Relaxed surfaces of CuInZr2S6 (P21/m)

Miller indices refer to the conventional cell with roughly a = 6.4 Å, b = 11.1 Å, c = 6.0 Å, beta = 90.2°. A slab's termination, or an adsorbate's site, needn't be the most stable one. Unless it was free, the lattice is the bulk crystal's, which may come from another functional.

A (001) slab (4 Cu, 4 In, 24 S and 8 Zr atoms), relaxed in r2SCAN+rVV10:
40
Lattice="6.4927 0 0 0 11.0133 0 0 0 25.6011" pbc="T T F"
Cu 3.896 8.26 7.873
S 6.123 0.837 8.246
S 2.618 2.753 8.235
S 6.123 4.669 8.246
S 2.761 6.426 8.368
S 6.036 8.26 8.362
S 2.761 10.094 8.368
In 4.888 2.753 9.351
Zr 1.743 0.939 9.828
Zr 1.743 4.568 9.828
Zr 4.994 6.334 9.752
Zr 4.994 10.186 9.752
In 1.696 8.26 10.177
S 3.895 0.969 11.21
S 0.613 2.753 11.202
S 3.895 4.538 11.21
S 0.545 6.315 11.308
S 3.996 8.26 11.278
S 0.545 10.205 11.308
Cu 2.687 2.753 12.087
Cu 4.029 8.26 13.514
S 6.171 0.808 14.293
S 2.72 2.753 14.323
S 6.171 4.698 14.293
S 2.821 6.475 14.391
S 6.103 8.26 14.4
S 2.821 10.045 14.391
In 5.019 2.753 15.424
Zr 1.722 0.828 15.849
Zr 1.722 4.679 15.849
Zr 4.973 6.445 15.773
Zr 4.973 10.075 15.773
In 1.828 8.26 16.25
S 3.954 0.919 17.233
S 0.679 2.753 17.239
S 3.954 4.587 17.233
S 0.593 6.344 17.355
S 4.097 8.26 17.366
S 0.593 10.176 17.355
Cu 2.82 2.753 17.728
